Relaxed point defects in SnS2 (Fd-3m)

Each is one defect in a periodic cell, named by the atoms that it adds and removes. Nearby atoms may have rearranged, and its site needn't be the most stable one. Unless it was free, the lattice is the bulk crystal's, which may come from another functional.

Ga in place of one Sn atom (GaS32Sn15, charge -1), loosely relaxed in r2SCAN:
48
Lattice="0 10.4399 0 -10.4399 0 0 0 0 10.4399" pbc="T T T"
Ga -10.429 0.004 0.004
S -7.921 0.014 0.014
S -10.419 2.512 0.011
S -2.646 5.282 0.045
S -5.154 7.787 0.029
Sn -2.548 7.887 0.001
S -10.423 0.018 2.516
S -7.87 2.564 2.562
S -2.598 2.636 2.639
Sn -0.014 2.56 2.556
S -5.181 5.25 2.567
Sn -2.6 5.213 2.611
S -0.032 5.171 2.637
S -7.783 7.837 2.642
Sn -5.208 7.831 2.597
S -2.63 7.789 2.581
Sn -7.879 10.422 2.558
S -5.269 10.398 2.638
Sn -2.602 2.609 5.212
S -0.035 2.638 5.163
Sn -10.431 5.217 5.216
S -2.57 5.188 5.191
S -7.85 5.255 5.242
Sn -7.829 7.832 5.215
S -5.251 7.857 5.177
S -7.796 10.4 5.166
Sn -5.217 10.437 5.218
S -2.638 0.042 5.261
S -5.182 2.578 5.252
S -10.397 7.796 5.273
S -5.172 0.039 7.796
S -7.79 2.645 7.839
Sn -5.213 2.605 7.833
S -2.635 2.598 7.784
Sn -7.834 5.222 7.823
S -5.254 5.187 7.848
S -10.401 5.267 7.796
S -7.842 7.799 7.789
Sn -2.562 0.013 7.87
Sn -10.426 7.877 7.881
S -2.567 7.871 7.861
S -0.017 10.423 7.928
Sn -7.874 2.558 10.421
S -5.271 2.628 10.401
S -7.806 5.163 10.391
Sn -5.226 5.207 10.428
S -0.004 7.936 10.425
S -2.497 10.433 10.416

Ga in place of one Sn atom (GaS32Sn15, charge +1), relaxed in r2SCAN:
48
Lattice="0 10.4399 0 -10.4399 0 0 0 0 10.4399" pbc="T T T"
S -5.306 2.628 0.022
Sn -5.242 5.216 0.02
Sn -2.601 7.729 0.022
S -7.796 0.021 0.139
S -2.679 5.204 0.081
S -5.177 7.807 0.061
S -2.654 10.325 0.252
S -0.992 0.036 1.446
Sn -0.118 2.921 2.37
S -7.997 2.526 2.578
S -2.647 2.728 2.631
S -5.277 5.273 2.626
S -0.064 5.383 2.65
Sn -5.209 7.823 2.616
S -2.655 7.786 2.627
S -5.07 0.006 2.716
Sn -7.508 0.075 2.68
Sn -2.716 5.271 2.701
S -7.828 8 2.669
S -0.029 2.595 4.959
Sn -2.566 2.612 5.242
Sn -10.407 5.205 5.18
S -7.831 5.277 5.217
S -5.246 7.848 5.204
S -7.729 10.431 5.218
S -2.533 0.039 5.332
S -5.138 2.524 5.308
S -2.561 5.182 5.259
S -10.396 7.813 5.253
Sn -7.825 7.847 5.256
Sn -5.104 10.396 5.343
S -10.39 5.159 7.709
S -7.766 2.628 7.832
S -2.581 2.599 7.843
Sn -7.786 5.204 7.801
Sn -0.011 7.724 7.783
S -7.856 7.777 7.805
S -5.09 0.022 7.919
Sn -2.487 0.054 7.908
Sn -5.185 2.608 7.894
S -5.211 5.176 7.868
S -2.58 7.909 7.896
S -10.385 10.353 8.049
S -10.436 7.616 10.333
Ga -9.966 9.871 10.259
Sn -7.902 2.661 10.395
S -10.357 2.882 10.376
S -7.759 5.231 10.391

Ga in place of one Sn atom (GaS32Sn15, charge +3, atomic moments summing to 1.3 μB), loosely relaxed in r2SCAN:
48
Lattice="0 10.4399 0 -10.4399 0 0 0 0 10.4399" pbc="T T T"
S -5.196 2.605 0.016
S -7.819 5.121 0.021
Sn -5.225 5.152 0.041
S -0.066 8.115 0.029
S -2.591 5.176 0.065
S -5.18 7.714 0.06
S -7.732 10.413 0.095
S -10.392 2.22 0.195
S -1.89 0.32 1.371
S -2.608 7.822 2.539
S -7.855 2.478 2.61
S -5.146 5.213 2.626
S -10.408 5.327 2.637
Sn -2.583 5.294 2.639
Sn -5.181 7.77 2.646
Sn -7.523 10.4 2.646
S -2.476 2.685 2.665
Sn -10.349 2.901 2.666
S -7.787 7.893 2.661
S -5.095 10.402 2.681
S -2.548 0.058 5.186
S -10.417 2.646 5.167
S -2.523 5.208 5.201
S -5.195 7.864 5.208
S -7.757 10.411 5.175
S -5.129 2.562 5.273
Sn -2.569 2.641 5.271
S -7.833 5.25 5.285
Sn -10.392 5.274 5.297
S -10.357 7.826 5.285
Sn -7.775 7.822 5.269
Sn -5.15 10.429 5.27
Sn -2.519 0.013 7.675
S -2.578 2.554 7.837
S -7.816 7.796 7.847
S -5.098 10.436 7.821
S -10.414 0.013 7.851
S -7.767 2.601 7.889
Sn -5.18 2.591 7.854
Sn -7.803 5.201 7.871
S -5.226 5.152 7.909
S -10.392 5.254 7.862
Sn -10.371 7.823 7.853
S -2.527 7.898 7.874
Ga -9.989 10.364 10.101
Sn -7.748 2.569 10.435
Sn -2.616 7.667 10.403
S -3.175 10.378 10.421

Ga in place of one Sn atom (GaS32Sn15, atomic moments summing to 0.7 μB), relaxed in r2SCAN:
48
Lattice="0 10.4399 0 -10.4399 0 0 0 0 10.4399" pbc="T T T"
S -7.94 0.033 0.011
S -10.402 2.496 0.013
S -2.633 5.257 0.028
S -5.177 7.802 0.031
Sn -2.588 7.847 0.005
S -10.413 0.021 2.497
S -7.864 2.571 2.558
S -2.591 2.637 2.636
Sn -0.008 2.566 2.585
Sn -2.599 5.213 2.61
S -0.029 5.168 2.628
S -5.183 5.251 2.57
S -7.801 7.844 2.637
Sn -5.224 7.836 2.613
S -2.645 7.792 2.58
Sn -7.867 10.427 2.583
S -5.265 10.405 2.628
S -5.179 2.58 5.245
Sn -2.599 2.603 5.213
S -0.03 2.64 5.177
Sn -10.438 5.219 5.213
S -2.58 5.183 5.185
S -7.857 5.253 5.248
Sn -7.832 7.834 5.214
S -5.251 7.857 5.189
S -7.794 10.403 5.176
Sn -5.216 10.438 5.213
S -2.637 0.034 5.256
S -10.4 7.798 5.252
S -5.161 0.036 7.799
Sn -2.559 0.008 7.848
Sn -5.214 2.606 7.82
S -2.639 2.591 7.791
Sn -7.828 5.221 7.823
S -10.398 5.27 7.799
S -7.839 7.798 7.791
Sn -10.422 7.873 7.844
S -7.793 2.643 7.851
S -5.243 5.19 7.861
S -2.566 7.864 7.872
S -0.014 10.417 7.933
Ga -10.437 -0.001 10.436
Sn -7.847 2.588 10.425
S -5.256 2.64 10.401
S -7.795 5.179 10.404
Sn -5.214 5.221 10.435
S -0.033 7.941 10.417
S -2.495 10.403 10.421

Ga in place of one Sn atom (GaS32Sn15, charge +2, atomic moments summing to 0.7 μB), loosely relaxed in r2SCAN:
48
Lattice="0 10.4399 0 -10.4399 0 0 0 0 10.4399" pbc="T T T"
S -5.276 2.587 0.039
Sn -5.23 5.169 0.048
S -5.182 7.762 0.049
S -2.831 10.328 0.022
S -7.862 0.013 0.145
S -10.405 2.772 0.141
S -2.639 5.161 0.102
S -1.135 0.438 0.958
S -7.922 2.494 2.606
Sn -10.426 3.018 2.625
S -5.211 5.26 2.642
Sn -5.181 7.818 2.616
S -2.615 7.827 2.562
Sn -7.53 0 2.695
S -5.09 0.003 2.674
S -2.531 2.731 2.692
Sn -2.649 5.29 2.709
S -10.43 5.442 2.703
S -7.802 7.933 2.66
S -10.419 2.637 5.127
S -5.209 7.87 5.191
S -7.759 10.412 5.213
S -2.548 0.052 5.251
S -5.131 2.558 5.307
Sn -2.564 2.641 5.276
S -2.54 5.215 5.273
Sn -10.396 5.251 5.27
S -7.822 5.259 5.253
S -10.37 7.818 5.262
Sn -7.784 7.826 5.26
Sn -5.128 10.43 5.291
S -2.585 2.542 7.848
S -10.383 5.167 7.803
Sn -7.779 5.186 7.834
Sn -0.01 7.715 7.781
S -7.861 7.766 7.821
Sn -2.52 10.417 7.79
S -7.78 2.597 7.88
Sn -5.184 2.573 7.891
S -5.208 5.146 7.907
S -2.58 7.831 7.855
S -10.39 10.334 7.9
S -5.117 10.425 7.851
Ga -9.992 9.892 10.093
Sn -7.844 2.622 10.424
S -7.801 5.187 10.434
Sn -2.602 7.669 10.412
S -0.009 7.683 10.366

Sb in place of one Sn atom (S32SbSn15, charge +1), relaxed in r2SCAN:
48
Lattice="0 10.4399 0 -10.4399 0 0 0 0 10.4399" pbc="T T T"
S -7.899 0.013 0.004
S -10.422 2.535 0.005
S -2.623 5.252 0.026
S -5.183 7.81 0.028
Sn -2.621 7.813 0.014
S -10.43 0.004 2.53
S -7.881 2.553 2.547
S -2.575 2.638 2.635
Sn -0.013 2.622 2.621
S -5.193 5.245 2.573
Sn -2.615 5.22 2.608
S -0.032 5.185 2.628
Sn -5.216 7.822 2.61
S -2.633 7.802 2.576
S -7.798 7.859 2.635
Sn -7.812 10.421 2.62
S -5.251 10.406 2.628
Sn -5.215 -0.001 5.217
S -2.625 0.036 5.246
S -5.183 2.573 5.243
Sn -2.609 2.614 5.214
S -0.031 2.629 5.183
Sn -10.435 5.218 5.217
S -7.862 5.249 5.243
S -2.568 5.188 5.184
S -10.399 7.809 5.245
Sn -7.82 7.824 5.214
S -5.246 7.866 5.187
S -7.805 10.403 5.182
S -5.185 0.029 7.805
Sn -2.623 0.017 7.809
Sn -5.216 2.612 7.819
S -2.635 2.579 7.794
S -10.405 5.249 7.806
Sn -7.822 5.219 7.819
Sn -10.416 7.811 7.808
S -7.854 7.801 7.794
S -7.798 2.638 7.856
S -5.244 5.189 7.864
S -2.548 7.886 7.883
S -0.005 10.429 7.903
Sn -7.811 2.624 10.416
S -5.249 2.631 10.4
S -7.802 5.185 10.401
Sn -5.213 5.22 10.438
S -0.009 7.903 10.424
Sb -10.434 10.439 10.436
S -2.531 10.425 10.425

Sb in place of one Sn atom (S32SbSn15, charge -1), relaxed in r2SCAN:
48
Lattice="0 10.4399 0 -10.4399 0 0 0 0 10.4399" pbc="T T T"
Sn -7.821 2.615 0.029
S -2.65 5.24 0.022
S -5.193 7.786 0.025
S -7.707 0.061 0.067
S -10.376 2.726 0.069
Sn -7.82 0.031 2.61
Sn -10.406 2.612 2.612
S -7.822 2.616 2.605
S -2.562 2.648 2.642
S -5.184 5.249 2.581
Sn -2.606 5.222 2.601
S -0.026 5.192 2.647
Sn -5.215 7.828 2.603
S -2.638 7.8 2.552
S -7.792 7.876 2.644
S -5.239 10.41 2.648
S -10.366 0.065 2.722
Sn -5.214 0.002 5.216
S -2.647 0.029 5.242
Sn -2.608 2.61 5.215
S -0.027 2.653 5.189
Sn -10.437 5.219 5.214
S -2.592 5.185 5.176
S -10.405 7.786 5.238
Sn -7.824 7.823 5.216
S -5.249 7.848 5.179
S -7.781 10.404 5.188
S -5.184 2.598 5.252
S -7.843 5.248 5.255
S -0.069 10.366 7.711
S -5.195 0.025 7.783
Sn -5.216 2.606 7.827
S -2.64 2.564 7.787
S -10.407 5.239 7.78
Sn -7.826 5.218 7.83
S -7.868 7.794 7.787
S -2.608 7.823 7.826
Sn -0.023 7.819 7.815
Sn -2.615 10.408 7.819
S -7.792 2.641 7.879
S -5.248 5.184 7.852
Sb -10.43 0.002 10.437
S -5.239 2.654 10.405
S -7.782 5.196 10.408
Sn -5.216 5.22 10.436
S -0.058 7.716 10.358
Sn -2.612 7.821 10.403
S -2.715 10.376 10.362

Sb in place of one Sn atom (S32SbSn15, atomic moments summing to 0.7 μB), relaxed in r2SCAN:
48
Lattice="0 10.4399 0 -10.4399 0 0 0 0 10.4399" pbc="T T T"
S -7.803 0.036 0.04
S -10.399 2.631 0.036
Sn -7.818 2.618 0.004
S -2.639 5.246 0.028
S -5.188 7.796 0.027
S -10.393 0.039 2.626
Sn -7.812 0.002 2.619
Sn -10.43 2.62 2.615
S -7.852 2.58 2.578
S -2.569 2.64 2.641
Sn -2.606 5.219 2.607
S -0.025 5.192 2.636
S -5.184 5.25 2.571
Sn -5.216 7.828 2.606
S -2.638 7.798 2.565
S -7.796 7.863 2.637
S -5.24 10.409 2.635
S -2.64 0.033 5.242
S -5.184 2.579 5.249
Sn -2.609 2.611 5.216
S -0.031 2.64 5.186
Sn -10.437 5.219 5.214
S -2.579 5.185 5.183
S -7.854 5.253 5.249
S -10.401 7.797 5.242
Sn -7.822 7.828 5.213
S -5.247 7.854 5.182
S -7.797 10.407 5.19
Sn -5.218 10.437 5.213
S -5.19 0.031 7.791
Sn -5.214 2.612 7.825
S -2.636 2.573 7.791
S -10.404 5.246 7.792
Sn -7.822 5.218 7.825
S -7.861 7.797 7.789
Sn 0 7.818 7.813
Sn -2.617 10.435 7.813
S -0.037 10.399 7.805
S -7.794 2.638 7.869
S -5.245 5.19 7.854
S -2.58 7.856 7.855
Sb -10.433 0.001 10.435
S -5.247 2.64 10.405
S -7.795 5.189 10.406
Sn -5.217 5.218 10.432
Sn -2.617 7.817 10.429
S -0.035 7.81 10.392
S -2.624 10.399 10.391

P in place of one S atom (PS31Sn16, charge -1), relaxed in r2SCAN:
48
Lattice="0 10.4399 0 -10.4399 0 0 0 0 10.4399" pbc="T T T"
Sn -10.421 0.017 0.015
S -2.642 5.26 0.02
S -5.179 7.798 0.019
Sn -7.841 2.599 0.065
Sn -7.841 0.073 2.594
Sn -10.366 2.6 2.594
P -7.814 2.624 2.616
S -2.527 2.653 2.645
Sn -2.598 5.225 2.603
S -5.186 5.253 2.565
Sn -5.213 7.84 2.603
S -2.639 7.8 2.57
S -7.785 7.912 2.644
S -0.019 10.422 2.563
S -0.048 5.236 2.651
S -5.205 10.391 2.652
Sn -2.599 2.612 5.219
S -0.054 2.655 5.225
S -2.595 5.193 5.185
Sn -0.013 5.22 5.212
Sn -7.826 7.841 5.217
S -5.246 7.845 5.185
S -7.783 10.386 5.225
Sn -5.218 10.427 5.214
S -2.635 0.031 5.253
S -5.177 2.571 5.253
S -7.87 5.263 5.254
S -10.408 7.803 5.255
S -5.181 0.025 7.795
Sn -2.605 0.003 7.826
Sn -5.22 2.608 7.836
S -2.648 2.585 7.789
Sn -7.831 5.219 7.837
S -5.247 5.192 7.842
S -10.414 5.26 7.794
Sn -10.438 7.835 7.828
S -7.856 7.792 7.787
S -7.794 2.645 7.905
S -2.581 7.86 7.855
S -0.036 10.405 7.859
S -5.215 2.648 10.384
S -0.009 2.569 10.419
S -7.792 5.225 10.385
Sn -5.225 5.214 10.424
Sn -2.607 7.832 10.431
S -0.04 7.861 10.395
S -7.869 10.431 10.419
S -2.578 10.4 10.394

P in place of one S atom (PS31Sn16, charge +1), relaxed in r2SCAN:
48
Lattice="0 10.4399 0 -10.4399 0 0 0 0 10.4399" pbc="T T T"
S -0.098 7.82 0.023
S -2.62 10.342 0.024
Sn -5.453 4.987 0.063
Sn -0.032 10.409 0.082
S -2.841 5.152 0.21
S -5.288 7.599 0.209
P -7.663 2.78 2.273
Sn -7.684 0.132 2.59
S -5.065 0.102 2.646
Sn -10.308 2.756 2.591
S -6.24 4.2 2.593
S -10.338 5.375 2.645
S -2.707 7.734 2.609
S -10.257 0.183 2.654
S -2.465 2.696 2.671
Sn -2.327 5.229 2.656
S -7.744 7.974 2.672
Sn -5.211 8.113 2.655
S -7.676 0.057 5.191
S -10.383 2.764 5.191
S -2.594 5.213 5.154
S -5.228 7.846 5.153
Sn -5.115 0.028 5.264
S -2.556 0.031 5.277
S -5.083 2.598 5.253
Sn -2.494 2.604 5.261
Sn -10.413 5.324 5.263
S -7.842 5.357 5.253
S -10.412 7.884 5.276
Sn -7.837 7.945 5.262
S -7.786 2.655 7.685
S -5.154 0.004 7.788
Sn -5.172 2.627 7.777
S -2.588 2.595 7.813
S -10.435 5.286 7.788
Sn -7.813 5.268 7.777
S -7.844 7.852 7.814
Sn -2.594 0.006 7.874
S -5.234 5.206 7.944
Sn -10.433 7.846 7.872
S -2.596 7.843 7.883
S -0.039 10.401 7.932
Sn -7.922 2.518 10.17
S -5.263 2.474 10.255
S -7.966 5.177 10.255
S -0.034 2.542 10.427
Sn -2.675 7.765 10.425
S -7.898 10.406 10.427

P in place of one S atom (PS31Sn16, charge +3), relaxed in r2SCAN:
48
Lattice="0 10.4399 0 -10.4399 0 0 0 0 10.4399" pbc="T T T"
S -2.508 0.048 0.005
Sn -5.14 5.25 0.019
S -7.869 5.312 0.037
S -2.621 5.293 0.099
S -5.21 7.814 0.08
S -0.053 7.84 0.056
Sn -2.625 7.875 0.052
S -7.838 10.115 0.098
S -10.275 2.863 0.179
P -8.427 3.564 1.061
S -10.314 0.2 2.55
Sn -0.374 2.705 2.645
S -5.246 5.228 2.581
Sn -5.245 7.799 2.65
S -2.697 7.866 2.635
S -5.412 0.007 2.655
S -2.79 2.642 2.651
S -0.132 5.223 2.693
Sn -2.698 5.3 2.689
S -7.856 7.666 2.744
Sn -7.878 10.091 2.749
S -0.011 2.626 5.111
S -2.654 0.034 5.249
S -5.179 2.59 5.216
Sn -2.615 2.596 5.222
S -2.612 5.173 5.242
S -5.25 7.857 5.219
S -7.826 10.358 5.247
S -7.882 5.169 5.294
Sn -0.037 5.226 5.28
S -10.379 7.786 5.328
Sn -5.233 10.435 5.272
Sn -7.804 7.742 5.358
Sn -5.035 2.692 7.717
Sn -2.551 -0.001 7.832
S -5.122 0.101 7.835
S -7.68 2.527 7.823
S -2.511 2.597 7.756
Sn -7.879 5.117 7.836
S -10.433 5.185 7.845
S -5.286 5.224 7.909
S -7.866 7.707 7.899
Sn -0.002 7.781 7.895
S -2.568 7.874 7.92
S -10.4 10.413 7.902
Sn -7.193 1.944 10.132
S -4.902 2.631 10.335
Sn -10.424 10.355 10.415

P in place of one S atom (PS31Sn16, atomic moments summing to 0.6 μB), loosely relaxed in r2SCAN:
48
Lattice="0 10.4399 0 -10.4399 0 0 0 0 10.4399" pbc="T T T"
Sn -10.418 0.022 0.025
S -7.845 0.051 0.038
S -10.389 2.595 0.039
S -2.626 5.266 0.017
S -5.175 7.814 0.015
Sn -2.599 7.842 0.006
P -7.901 2.54 2.535
S -5.207 5.231 2.547
S -10.404 0.037 2.587
S -2.583 2.643 2.634
Sn -2.626 5.225 2.597
Sn -5.213 7.813 2.595
S -2.646 7.792 2.584
S -7.795 7.857 2.636
Sn -0.03 2.645 2.653
S -0.071 5.239 2.668
Sn -7.796 10.411 2.653
S -5.202 10.368 2.667
S -5.2 2.551 5.231
Sn -2.621 2.614 5.211
S -0.07 2.663 5.236
S -7.889 5.236 5.229
S -2.615 5.191 5.176
Sn -0.038 5.242 5.236
Sn -7.829 7.815 5.214
S -5.251 7.825 5.175
S -7.777 10.367 5.236
Sn -5.198 10.402 5.236
S -2.624 0.036 5.264
S -10.406 7.815 5.261
S -5.169 0.036 7.808
Sn -2.591 0.012 7.841
S -7.805 2.637 7.84
Sn -5.224 2.615 7.812
S -2.659 2.595 7.779
Sn -7.826 5.217 7.81
S -5.247 5.194 7.823
S -10.405 5.268 7.808
Sn -10.425 7.847 7.838
S -7.842 7.783 7.782
S -2.562 7.874 7.872
S -0.015 10.422 7.879
Sn -7.789 2.651 10.386
S -5.209 2.663 10.366
S -7.776 5.23 10.365
Sn -5.198 5.242 10.403
S -0.025 7.876 10.411
S -2.564 10.416 10.415

P in place of one S atom (PS31Sn16, charge +2, atomic moments summing to 0.6 μB), loosely relaxed in r2SCAN:
48
Lattice="0 10.4399 0 -10.4399 0 0 0 0 10.4399" pbc="T T T"
Sn -5.121 5.256 0.02
S -7.842 5.352 0.027
S -0.052 7.838 0.038
Sn -2.62 7.871 0.05
S -2.597 5.284 0.084
S -5.202 7.817 0.064
S -7.775 10.133 0.099
S -10.257 2.932 0.2
P -8.418 3.624 1.072
S -10.361 0.148 2.643
S -5.234 5.225 2.599
Sn -5.242 7.797 2.64
S -2.693 7.861 2.64
S -2.768 2.644 2.661
Sn -0.343 2.659 2.666
S -0.126 5.207 2.702
Sn -2.682 5.295 2.678
S -7.851 7.679 2.736
Sn -7.891 10.118 2.733
S -5.389 10.429 2.652
S -2.652 0.018 5.238
S -5.193 2.608 5.217
Sn -2.625 2.582 5.234
S -0.025 2.617 5.153
S -2.618 5.158 5.236
S -5.254 7.85 5.21
Sn -5.235 -0.001 5.261
S -7.862 5.165 5.293
Sn -0.032 5.216 5.282
Sn -7.811 7.747 5.346
S -10.39 7.778 5.32
S -7.83 10.359 5.251
Sn -5.044 2.677 7.718
S -5.138 0.086 7.828
S -7.686 2.534 7.836
S -2.522 2.597 7.769
Sn -7.868 5.132 7.833
S -10.435 10.386 7.83
Sn -2.564 10.425 7.822
S -10.424 5.195 7.856
S -5.275 5.21 7.897
S -7.862 7.723 7.889
Sn -0.009 7.794 7.888
S -2.579 7.856 7.915
Sn -7.205 1.97 10.158
S -4.9 2.631 10.335
S -2.592 0.011 10.416
Sn -0.004 10.386 10.417

In in place of one Sn atom (InS32Sn15, charge -1), relaxed in r2SCAN:
48
Lattice="0 10.4399 0 -10.4399 0 0 0 0 10.4399" pbc="T T T"
Sn -7.838 2.597 0.018
S -2.649 5.247 0.027
S -5.185 7.786 0.028
S -7.805 0.055 0.051
S -10.38 2.631 0.052
Sn -7.836 0.019 2.594
S -10.378 0.054 2.631
Sn -10.417 2.596 2.594
S -7.834 2.602 2.597
S -2.573 2.644 2.642
Sn -2.599 5.22 2.602
S -0.023 5.192 2.647
S -5.18 5.252 2.578
Sn -5.218 7.833 2.603
S -2.642 7.797 2.566
S -7.794 7.864 2.644
S -5.24 10.408 2.646
Sn -5.215 -0.001 5.214
S -2.649 0.031 5.243
S -5.18 2.583 5.248
Sn -2.603 2.605 5.214
S -0.03 2.654 5.188
Sn -10.437 5.22 5.215
S -2.581 5.181 5.182
S -7.853 5.254 5.249
S -10.402 7.785 5.24
Sn -7.829 7.831 5.215
S -5.252 7.856 5.183
S -7.78 10.405 5.187
S -5.193 0.029 7.781
Sn -5.213 2.604 7.828
S -2.637 2.575 7.786
S -10.406 5.243 7.782
Sn -7.831 5.219 7.828
S -7.858 7.795 7.788
S -2.596 7.836 7.836
Sn -0.013 7.839 7.833
Sn -2.596 10.42 7.837
S -0.055 10.38 7.801
S -7.79 2.642 7.866
S -5.251 5.184 7.852
In -10.436 0 10.436
S -5.246 2.652 10.403
S -7.783 5.189 10.404
Sn -5.216 5.219 10.435
Sn -2.594 7.838 10.415
S -0.053 7.81 10.375
S -2.626 10.38 10.38

In in place of one Sn atom (InS32Sn15, charge +1), loosely relaxed in r2SCAN:
48
Lattice="0 10.4399 0 -10.4399 0 0 0 0 10.4399" pbc="T T T"
S -7.668 0.096 0.038
Sn -7.797 2.689 0.013
S -5.216 2.707 0.012
S -2.618 5.299 0.065
S -5.04 7.907 0.1
Sn -2.446 7.851 0.187
S -2.221 0.018 0.714
S -0.735 10.408 2.222
Sn -0.207 2.576 2.447
Sn -7.555 0.001 2.553
S -8.036 2.461 2.6
S -2.766 2.712 2.62
S -0.068 5.133 2.618
S -5.247 5.282 2.593
Sn -5.182 7.815 2.643
S -7.809 7.931 2.597
Sn -2.662 5.22 2.661
S -2.607 7.726 2.747
S -5.117 10.438 2.694
S -0.107 2.529 5.049
S -2.696 0.019 5.12
S -7.855 10.398 5.128
Sn -2.65 2.632 5.195
Sn -10.406 5.133 5.181
S -7.835 5.229 5.207
S -2.56 5.163 5.246
S -0.002 7.724 5.213
Sn -7.879 7.809 5.192
S -5.296 7.879 5.202
Sn -5.278 0.008 5.275
S -5.209 2.577 5.306
Sn -2.545 10.422 7.558
S -0.033 10.351 7.655
S -2.599 2.496 7.815
S -10.396 5.18 7.753
Sn -7.807 5.22 7.798
S -7.881 7.797 7.756
Sn -0.027 7.751 7.789
S -5.115 0.031 7.85
S -7.762 2.642 7.869
Sn -5.196 2.625 7.89
S -5.216 5.209 7.865
S -2.614 7.959 8.021
In -10.162 10.426 10.152
S -10.367 7.832 10.336
S -10.342 2.576 10.367
S -7.756 5.257 10.387
Sn -5.179 5.299 10.437

In in place of one Sn atom (InS32Sn15, charge +3), loosely relaxed in r2SCAN:
48
Lattice="0 10.4399 0 -10.4399 0 0 0 0 10.4399" pbc="T T T"
S -7.699 0.061 0.003
S -2.596 5.298 0.045
S -10.389 2.506 0.057
S -5.07 7.903 0.071
Sn -2.524 7.819 0.266
S -2.154 10.433 1.228
S -5.288 5.202 2.535
Sn -7.58 10.425 2.502
S -7.954 2.475 2.579
S -2.654 2.762 2.579
Sn -0.072 2.812 2.552
S -0.058 5.279 2.63
Sn -5.272 7.73 2.611
S -7.865 7.918 2.589
S -5.153 10.42 2.644
Sn -2.698 5.218 2.651
S -2.713 7.654 2.809
S -1.125 10.272 2.937
S -2.509 0.112 4.732
S -0.047 2.628 5.083
Sn -2.614 2.739 5.144
S -7.952 10.428 5.076
Sn -5.463 0.023 5.159
S -5.164 2.556 5.238
Sn 0.001 5.217 5.219
S -7.867 5.255 5.209
Sn -7.905 7.817 5.203
S -5.331 7.902 5.159
S -2.594 5.21 5.265
S -0.02 7.77 5.261
Sn -2.428 10.355 7.354
S -10.406 10.36 7.637
S -5.003 10.403 7.628
S -2.541 2.401 7.707
Sn -5.173 2.595 7.834
S -10.377 5.179 7.797
Sn -7.774 5.185 7.785
S -5.18 5.174 7.822
Sn -10.401 7.722 7.841
S -7.843 7.775 7.774
S -7.748 2.591 7.853
S -2.54 7.977 8.014
In -10.17 0.024 10.105
S -5.177 2.646 10.385
Sn -7.764 2.663 10.423
S -7.748 5.213 10.368
Sn -5.161 5.257 10.386
S -0.008 7.959 10.432

In in place of one Sn atom (InS32Sn15, atomic moments summing to 0.7 μB), relaxed in r2SCAN:
48
Lattice="0 10.4399 0 -10.4399 0 0 0 0 10.4399" pbc="T T T"
Sn -7.822 2.612 0.023
S -2.649 5.244 0.022
S -5.191 7.789 0.02
S -7.82 0.059 0.052
S -10.375 2.617 0.054
S -10.386 0.048 2.622
Sn -7.836 0.024 2.61
Sn -10.415 2.599 2.611
S -7.833 2.606 2.595
S -2.565 2.644 2.642
S -5.182 5.247 2.572
Sn -2.602 5.217 2.604
S -0.025 5.187 2.64
Sn -5.216 7.827 2.601
S -2.639 7.796 2.551
S -7.791 7.874 2.645
S -5.247 10.403 2.642
Sn -5.214 0.002 5.215
S -2.645 0.031 5.24
Sn -2.604 2.607 5.214
S -0.028 2.651 5.196
Sn -10.438 5.22 5.213
S -2.58 5.184 5.18
S -10.407 7.788 5.235
Sn -7.831 7.827 5.218
S -5.252 7.861 5.178
S -7.783 10.403 5.194
S -5.182 2.584 5.251
S -7.857 5.249 5.255
S -5.18 0.032 7.788
Sn -5.216 2.609 7.826
S -2.643 2.563 7.788
Sn -7.822 5.217 7.831
S -10.398 5.253 7.786
S -7.868 7.791 7.791
S -2.6 7.831 7.833
Sn -0.018 7.842 7.819
Sn -2.591 10.413 7.823
S -0.042 10.392 7.804
S -7.794 2.64 7.877
S -5.242 5.188 7.856
S -5.239 2.65 10.408
S -7.786 5.195 10.412
Sn -5.218 5.22 10.434
Sn -2.608 7.826 10.405
S -0.055 7.818 10.376
S -2.62 10.38 10.38
In 0 10.438 10.434

In in place of one Sn atom (InS32Sn15, charge +2, atomic moments summing to 0.6 μB), loosely relaxed in r2SCAN:
48
Lattice="0 10.4399 0 -10.4399 0 0 0 0 10.4399" pbc="T T T"
S -7.672 0.085 0.042
Sn -7.785 2.691 0.026
S -5.212 2.689 0.005
S -2.611 5.242 0.067
S -5.046 7.897 0.092
Sn -2.484 7.753 0.181
S -2.123 0.03 0.8
S -0.905 10.393 2.388
Sn -0.16 2.65 2.49
Sn -7.546 0.012 2.556
S -8.007 2.48 2.611
S -2.729 2.712 2.632
S -0.063 5.177 2.608
S -5.246 5.254 2.58
Sn -5.205 7.789 2.64
S -7.82 7.943 2.596
Sn -2.663 5.212 2.676
S -2.626 7.713 2.734
S -5.11 10.421 2.667
S -2.69 0.036 5.065
S -0.106 2.545 5.066
S -7.851 10.409 5.11
Sn -2.658 2.655 5.214
Sn -10.413 5.15 5.178
S -7.846 5.234 5.23
S -0.001 7.732 5.204
Sn -7.874 7.811 5.196
S -5.291 7.888 5.195
Sn -5.286 0.017 5.253
S -5.211 2.582 5.295
S -2.567 5.177 5.256
Sn -2.559 10.409 7.497
S -0.038 10.35 7.585
S -5.111 0.013 7.818
S -2.599 2.471 7.824
S -10.39 5.18 7.755
Sn -7.794 5.213 7.815
Sn -0.006 7.737 7.77
S -7.871 7.797 7.762
S -7.773 2.63 7.889
Sn -5.204 2.614 7.877
S -5.207 5.197 7.862
S -2.595 7.96 8.023
In -10.113 0.038 10.018
S -10.407 7.924 10.346
S -10.354 2.558 10.41
S -7.758 5.249 10.407
Sn -5.182 5.279 10.428
